Relaxed surfaces of RhScMo2O8 (Immm)

Miller indices refer to the conventional cell with roughly a = 6.5 Å, b = 6.6 Å, c = 6.2 Å. A slab's termination, or an adsorbate's site, needn't be the most stable one. Unless it was free, the lattice is the bulk crystal's, which may come from another functional.

A (010) slab (12 Mo, 48 O, 6 Rh and 6 Sc atoms), relaxed in r2SCAN+U:
72
Lattice="6.5197 0 0 0 12.4466 0 0 0 24.1297" pbc="T T F"
O 6.515 3.061 6.086
O 6.515 9.284 6.086
O 6.516 6.038 6.314
O 6.516 12.261 6.314
Mo 6.515 4.399 7.197
Mo 6.516 10.622 7.197
O 1.925 4.63 7.281
O 4.587 4.63 7.282
O 1.926 10.853 7.281
O 4.587 10.854 7.282
O 1.868 1.581 7.38
O 4.644 1.581 7.381
Rh 3.256 3.078 7.362
O 1.868 7.805 7.38
O 4.644 7.804 7.381
Rh 3.256 9.301 7.363
Mo 6.516 1.345 7.535
Mo 6.516 7.569 7.535
Sc 3.256 6.193 7.608
Sc 3.256 12.417 7.608
O 6.516 3.158 8.692
O 6.516 9.382 8.692
O 6.516 6.138 8.787
O 6.516 12.361 8.787
O 3.256 6.205 9.54
O 3.256 12.428 9.54
O 3.257 3.134 9.553
O 3.257 9.357 9.553
Rh 6.516 0.001 10.816
O 1.36 1.491 10.785
O 5.153 1.492 10.785
Sc 6.516 3.112 10.816
Mo 3.256 4.627 10.77
O 1.359 4.733 10.848
O 5.152 4.734 10.847
Rh 6.516 6.224 10.816
O 1.36 7.714 10.785
O 5.153 7.715 10.785
Sc 6.515 9.336 10.817
Mo 3.256 10.85 10.77
O 1.359 10.956 10.847
O 5.152 10.957 10.847
Mo 3.256 1.598 10.863
Mo 3.256 7.821 10.863
O 3.256 0.02 12.092
O 3.255 3.091 12.079
O 3.256 6.243 12.093
O 3.255 9.314 12.079
O 6.515 0.087 12.846
O 6.515 6.31 12.846
O 6.516 3.066 12.94
O 6.516 9.289 12.941
Sc 3.256 0.031 14.025
Sc 3.256 6.254 14.025
Mo 6.515 4.879 14.097
Mo 6.515 11.103 14.097
Rh 3.256 3.146 14.27
O 1.867 4.643 14.251
O 4.644 4.643 14.252
Rh 3.256 9.37 14.27
O 1.867 10.867 14.251
O 4.644 10.866 14.251
O 1.925 1.594 14.351
O 4.586 1.594 14.351
Mo 6.516 1.826 14.436
O 1.925 7.817 14.351
O 4.586 7.817 14.351
Mo 6.516 8.049 14.437
O 6.515 0.187 15.319
O 6.515 6.41 15.319
O 6.516 3.164 15.547
O 6.516 9.387 15.547

A (010) slab with CO added as an adsorbate (1 C, 12 Mo, 49 O, 6 Rh and 6 Sc atoms), relaxed in r2SCAN+U with the first 24 atoms held:
74
Lattice="6.5197 0 0 0 12.4466 0 0 0 24.1297" pbc="T T F"
O 6.515 3.061 6.086
O 6.515 9.284 6.086
O 6.516 6.038 6.314
O 6.516 12.261 6.314
Mo 6.515 4.399 7.197
Mo 6.516 10.622 7.197
O 1.925 4.63 7.281
O 4.587 4.63 7.282
O 1.926 10.853 7.281
O 4.587 10.854 7.282
O 1.868 1.581 7.38
O 4.644 1.581 7.381
Rh 3.256 3.078 7.362
O 1.868 7.805 7.38
O 4.644 7.804 7.381
Rh 3.256 9.301 7.363
Mo 6.516 1.345 7.535
Mo 6.516 7.569 7.535
Sc 3.256 6.193 7.608
Sc 3.256 12.417 7.608
O 6.516 3.158 8.692
O 6.516 9.382 8.692
O 6.516 6.138 8.787
O 6.516 12.361 8.787
O 3.256 3.129 9.538
O 3.256 6.245 9.543
O 3.256 12.394 9.546
O 3.256 9.353 9.59
Mo 3.256 4.629 10.748
O 1.359 1.485 10.776
O 5.153 1.486 10.776
Mo 3.256 1.59 10.848
Sc 6.517 3.11 10.826
O 1.36 4.74 10.816
O 5.151 4.74 10.816
Rh 6.516 6.223 10.811
O 1.369 7.709 10.798
O 5.142 7.71 10.798
Sc 6.516 9.334 10.804
Mo 3.256 10.852 10.83
Rh 6.516 12.444 10.817
Mo 3.256 7.829 10.879
O 1.359 10.95 10.865
O 5.152 10.95 10.866
O 3.256 0.024 12.085
O 3.255 3.099 12.051
O 3.256 6.219 12.075
O 3.254 9.34 12.193
O 6.516 0.06 12.844
O 6.515 6.266 12.836
O 6.516 3.117 12.913
O 6.516 9.224 12.894
Sc 3.256 0.07 14.039
Mo 6.515 4.779 14.047
Sc 3.254 6.204 13.999
Mo 6.516 11.009 14.038
Rh 3.256 3.16 14.242
O 1.919 1.636 14.288
O 4.592 1.636 14.289
O 1.869 4.652 14.277
O 4.642 4.651 14.277
O 1.936 7.794 14.26
O 4.574 7.795 14.258
Rh 3.255 9.372 14.287
O 1.942 10.934 14.334
O 4.568 10.934 14.332
Mo 6.514 7.957 14.389
Mo 6.516 1.718 14.461
O 6.515 6.392 15.307
O 6.517 0.185 15.367
O 6.515 3.118 15.508
O 6.515 9.309 15.493
C 3.257 9.377 16.12
O 3.258 9.387 17.255

A (010) slab (12 Mo, 48 O, 6 Rh and 6 Sc atoms), relaxed in r2SCAN+U with the first 24 atoms held:
72
Lattice="6.5197 0 0 0 12.4466 0 0 0 24.1297" pbc="T T F"
O 6.515 3.061 6.086
O 6.515 9.284 6.086
O 6.516 6.038 6.314
O 6.516 12.261 6.314
Mo 6.515 4.399 7.197
Mo 6.516 10.622 7.197
O 1.925 4.63 7.281
O 4.587 4.63 7.282
O 1.926 10.853 7.281
O 4.587 10.854 7.282
O 1.868 1.581 7.38
O 4.644 1.581 7.381
Rh 3.256 3.078 7.362
O 1.868 7.805 7.38
O 4.644 7.804 7.381
Rh 3.256 9.301 7.363
Mo 6.516 1.345 7.535
Mo 6.516 7.569 7.535
Sc 3.256 6.193 7.608
Sc 3.256 12.417 7.608
O 6.516 3.158 8.692
O 6.516 9.382 8.692
O 6.516 6.138 8.787
O 6.516 12.361 8.787
O 3.256 3.122 9.546
O 3.255 6.244 9.543
O 3.256 12.392 9.548
O 3.257 9.353 9.584
Rh 6.516 -0.001 10.823
O 1.36 1.486 10.782
O 5.153 1.487 10.782
Sc 6.516 3.112 10.833
Mo 3.256 4.617 10.759
O 1.364 4.743 10.816
O 5.148 4.744 10.815
Rh 6.516 6.222 10.812
O 1.366 7.711 10.797
O 5.146 7.712 10.796
Sc 6.516 9.335 10.818
Mo 3.256 10.861 10.813
Mo 3.256 1.588 10.864
Mo 3.256 7.802 10.866
O 1.36 10.952 10.868
O 5.151 10.953 10.867
O 3.256 0.015 12.094
O 3.255 3.099 12.064
O 3.256 6.224 12.079
O 3.255 9.327 12.163
O 6.515 0.069 12.849
O 6.515 6.261 12.831
O 6.516 3.13 12.917
O 6.515 9.244 12.893
Mo 6.515 4.795 14.048
Sc 3.254 6.247 14.018
Mo 6.515 11.025 14.047
Sc 3.256 0.058 14.06
Rh 3.255 9.401 14.107
O 1.934 7.836 14.241
O 4.577 7.835 14.241
O 1.92 1.639 14.293
O 4.591 1.639 14.294
Rh 3.256 3.172 14.254
O 1.872 4.675 14.286
O 4.639 4.674 14.285
O 1.945 10.912 14.33
O 4.567 10.912 14.329
Mo 6.515 7.985 14.407
Mo 6.516 1.729 14.471
O 6.515 6.417 15.31
O 6.517 0.196 15.377
O 6.516 3.128 15.515
O 6.515 9.336 15.504

A (010) slab with H2O added as an adsorbate (2 H, 12 Mo, 49 O, 6 Rh and 6 Sc atoms, net moment 2 μB), relaxed in r2SCAN+U with the first 24 atoms held:
75
Lattice="6.5197 0 0 0 12.4466 0 0 0 24.1297" pbc="T T F"
O 6.515 3.061 6.086
O 6.515 9.284 6.086
O 6.516 6.038 6.314
O 6.516 12.261 6.314
Mo 6.515 4.399 7.197
Mo 6.516 10.622 7.197
O 1.925 4.63 7.281
O 4.587 4.63 7.282
O 1.926 10.853 7.281
O 4.587 10.854 7.282
O 1.868 1.581 7.38
O 4.644 1.581 7.381
Rh 3.256 3.078 7.362
O 1.868 7.805 7.38
O 4.644 7.804 7.381
Rh 3.256 9.301 7.363
Mo 6.516 1.345 7.535
Mo 6.516 7.569 7.535
Sc 3.256 6.193 7.608
Sc 3.256 12.417 7.608
O 6.516 3.158 8.692
O 6.516 9.382 8.692
O 6.516 6.138 8.787
O 6.516 12.361 8.787
O 3.272 3.13 9.546
O 3.276 6.218 9.546
O 3.278 12.411 9.539
O 3.273 9.341 9.571
Rh 0.014 0.001 10.811
O 1.372 1.491 10.758
O 5.166 1.489 10.789
Mo 3.27 1.578 10.848
Sc 0.01 3.106 10.831
Mo 3.27 4.615 10.769
O 1.371 4.732 10.83
Rh 0.012 6.224 10.811
O 1.373 7.708 10.777
O 5.164 7.717 10.811
Sc 0.019 9.355 10.805
Mo 3.271 10.84 10.809
O 1.383 10.973 10.818
O 5.164 4.735 10.853
Mo 3.268 7.815 10.859
O 5.158 10.967 10.854
O 3.25 0.023 12.094
O 3.264 3.081 12.062
O 3.252 6.226 12.101
O 3.223 9.317 12.134
O 0.056 0.067 12.835
O 0.033 3.007 12.935
O 0.037 6.29 12.861
O 0.098 9.373 12.864
Sc 3.287 0.015 14.043
Sc 3.316 6.224 14.024
O 4.652 7.825 14.145
O 4.675 10.874 14.076
Mo 0.051 11.038 14.054
Rh 3.295 3.115 14.246
O 4.678 4.609 14.247
Mo 0.045 4.812 14.18
Mo 0.065 7.852 14.193
Rh 3.337 9.366 14.204
O 4.62 1.566 14.343
O 1.919 4.602 14.252
O 1.925 10.835 14.26
O 1.961 1.573 14.362
Mo 0.034 1.766 14.424
O 1.988 7.831 14.36
O 0.021 0.143 15.302
O 0.045 6.308 15.365
O 0.027 3.138 15.53
O 6.384 9.399 15.476
H 5.539 9.386 15.992
O 3.685 9.519 16.136
H 3.025 9.019 16.629

A (010) slab with H2O added as an adsorbate (2 H, 12 Mo, 49 O, 6 Rh and 6 Sc atoms), relaxed in r2SCAN+U with the first 24 atoms held:
75
Lattice="6.5197 0 0 0 12.4466 0 0 0 24.1297" pbc="T T F"
O 6.515 3.061 6.086
O 6.515 9.284 6.086
O 6.516 6.038 6.314
O 6.516 12.261 6.314
Mo 6.515 4.399 7.197
Mo 6.516 10.622 7.197
O 1.925 4.63 7.281
O 4.587 4.63 7.282
O 1.926 10.853 7.281
O 4.587 10.854 7.282
O 1.868 1.581 7.38
O 4.644 1.581 7.381
Rh 3.256 3.078 7.362
O 1.868 7.805 7.38
O 4.644 7.804 7.381
Rh 3.256 9.301 7.363
Mo 6.516 1.345 7.535
Mo 6.516 7.569 7.535
Sc 3.256 6.193 7.608
Sc 3.256 12.417 7.608
O 6.516 3.158 8.692
O 6.516 9.382 8.692
O 6.516 6.138 8.787
O 6.516 12.361 8.787
O 3.261 6.206 9.549
O 3.262 12.425 9.536
O 3.262 3.142 9.559
O 3.261 9.349 9.561
Rh 6.519 0.003 10.814
O 1.363 1.489 10.77
O 5.156 1.494 10.784
Sc 0.006 3.114 10.804
Mo 3.264 4.638 10.789
O 1.362 4.735 10.85
Rh 0.003 6.229 10.813
O 1.361 7.724 10.782
O 5.16 7.724 10.79
Sc 0.001 9.34 10.8
Mo 3.259 10.842 10.763
O 1.363 10.96 10.84
Mo 3.259 1.597 10.851
O 5.161 4.733 10.857
Mo 3.262 7.802 10.893
O 5.153 10.96 10.851
O 3.251 0.022 12.088
O 3.244 3.086 12.074
O 3.259 6.243 12.121
O 3.247 9.315 12.084
O 0.005 0.095 12.847
O 0.013 6.327 12.839
O 0.034 3.042 12.928
O 0.008 9.31 12.929
Sc 3.251 0.033 14.015
O 4.668 4.595 14.135
Mo 6.515 4.878 14.066
Sc 3.251 6.258 14.126
Mo 6.512 11.116 14.099
Rh 3.261 3.14 14.246
O 4.639 10.874 14.246
O 4.59 1.592 14.337
O 1.865 4.636 14.252
O 1.905 7.82 14.339
O 4.594 7.853 14.276
Rh 3.249 9.381 14.262
O 1.861 10.875 14.269
O 1.929 1.595 14.386
Mo 6.518 1.833 14.43
Mo 6.511 8.066 14.401
O 6.506 0.195 15.322
O 6.438 6.402 15.324
O 6.494 3.176 15.542
O 6.497 9.381 15.537
O 3.837 6.138 16.326
H 4.809 6.256 16.253
H 3.706 5.301 16.784

A (010) slab with H2O added as an adsorbate (2 H, 12 Mo, 49 O, 6 Rh and 6 Sc atoms, net moment 2 μB), relaxed in r2SCAN+U with the first 24 atoms held:
75
Lattice="6.5197 0 0 0 12.4466 0 0 0 24.1297" pbc="T T F"
O 6.515 3.061 6.086
O 6.515 9.284 6.086
O 6.516 6.038 6.314
O 6.516 12.261 6.314
Mo 6.515 4.399 7.197
Mo 6.516 10.622 7.197
O 1.925 4.63 7.281
O 4.587 4.63 7.282
O 1.926 10.853 7.281
O 4.587 10.854 7.282
O 1.868 1.581 7.38
O 4.644 1.581 7.381
Rh 3.256 3.078 7.362
O 1.868 7.805 7.38
O 4.644 7.804 7.381
Rh 3.256 9.301 7.363
Mo 6.516 1.345 7.535
Mo 6.516 7.569 7.535
Sc 3.256 6.193 7.608
Sc 3.256 12.417 7.608
O 6.516 3.158 8.692
O 6.516 9.382 8.692
O 6.516 6.138 8.787
O 6.516 12.361 8.787
O 3.248 3.131 9.543
O 3.243 6.229 9.545
O 3.243 12.398 9.54
O 3.247 9.347 9.578
O 1.351 1.487 10.775
O 5.147 1.49 10.758
Mo 3.248 1.587 10.842
Sc 6.508 3.111 10.824
Mo 3.248 4.62 10.765
O 5.146 4.734 10.834
Rh 6.507 6.228 10.829
O 1.355 7.719 10.812
O 5.144 7.714 10.786
Sc 6.501 9.343 10.823
Mo 3.248 10.845 10.808
O 5.136 10.97 10.829
Rh 6.505 12.444 10.802
O 1.353 4.736 10.852
Mo 3.249 7.807 10.867
O 1.359 10.963 10.853
O 3.259 0.027 12.087
O 3.251 3.082 12.059
O 3.265 6.227 12.075
O 3.283 9.318 12.161
O 6.477 0.076 12.817
O 6.497 3.028 12.938
O 6.478 6.331 12.869
O 6.449 9.376 12.885
Sc 3.239 0.047 14.027
Sc 3.235 6.22 14.013
Mo 6.478 11.083 14.033
Mo 6.491 4.89 14.145
O 1.851 10.892 14.148
Rh 3.235 3.128 14.249
O 1.854 4.63 14.245
O 1.937 7.803 14.236
Rh 3.211 9.357 14.152
O 4.603 10.875 14.242
O 4.618 4.618 14.251
O 1.901 1.582 14.352
O 4.572 1.586 14.363
Mo 6.496 1.828 14.433
O 4.504 7.824 14.375
Mo 6.483 8.034 14.403
O 6.5 0.165 15.282
O 6.49 6.353 15.349
O 6.501 3.157 15.561
O 0.091 9.352 15.559
O 2.952 9.461 16.233
H 1.981 9.368 16.314
H 3.351 8.68 16.636

A (010) slab (12 Mo, 48 O, 6 Rh and 6 Sc atoms), relaxed in r2SCAN+U with the first 24 atoms held:
72
Lattice="6.5197 0 0 0 12.4466 0 0 0 24.1297" pbc="T T F"
O 6.515 3.061 6.086
O 6.515 9.284 6.086
O 6.516 6.038 6.314
O 6.516 12.261 6.314
Mo 6.515 4.399 7.197
Mo 6.516 10.622 7.197
O 1.925 4.63 7.281
O 4.587 4.63 7.282
O 1.926 10.853 7.281
O 4.587 10.854 7.282
O 1.868 1.581 7.38
O 4.644 1.581 7.381
Rh 3.256 3.078 7.362
O 1.868 7.805 7.38
O 4.644 7.804 7.381
Rh 3.256 9.301 7.363
Mo 6.516 1.345 7.535
Mo 6.516 7.569 7.535
Sc 3.256 6.193 7.608
Sc 3.256 12.417 7.608
O 6.516 3.158 8.692
O 6.516 9.382 8.692
O 6.516 6.138 8.787
O 6.516 12.361 8.787
O 3.25 3.133 9.547
O 3.246 12.393 9.539
O 3.246 6.237 9.55
O 3.249 9.344 9.576
O 1.353 1.485 10.772
O 5.146 1.486 10.762
Mo 3.248 1.588 10.846
Sc 6.508 3.11 10.827
Mo 3.248 4.622 10.772
O 1.354 4.738 10.847
O 5.145 4.737 10.837
Rh 6.508 6.227 10.83
O 1.357 7.718 10.811
O 5.142 7.717 10.8
Sc 6.506 9.343 10.827
Mo 3.248 10.848 10.798
O 1.361 10.963 10.846
O 5.136 10.965 10.836
Rh 6.508 12.442 10.805
Mo 3.248 7.802 10.874
O 3.255 0.021 12.084
O 3.251 3.081 12.06
O 3.256 6.23 12.088
O 3.254 9.324 12.159
O 6.5 0.068 12.818
O 6.504 3.021 12.93
O 6.498 6.322 12.861
O 6.493 9.375 12.883
Sc 3.246 0.033 14.029
Sc 3.244 6.209 14.041
Mo 6.504 11.072 14.043
Mo 6.504 4.89 14.138
Rh 3.246 9.321 14.123
O 1.859 4.615 14.235
O 4.634 4.611 14.243
O 1.878 10.865 14.196
O 4.612 10.865 14.221
O 1.912 1.576 14.347
Rh 3.246 3.12 14.25
O 1.959 7.799 14.301
O 4.531 7.802 14.329
O 4.58 1.576 14.355
Mo 6.506 1.819 14.427
Mo 6.505 8.037 14.417
O 6.509 0.158 15.281
O 6.51 6.348 15.347
O 6.518 9.381 15.514
O 6.509 3.149 15.551
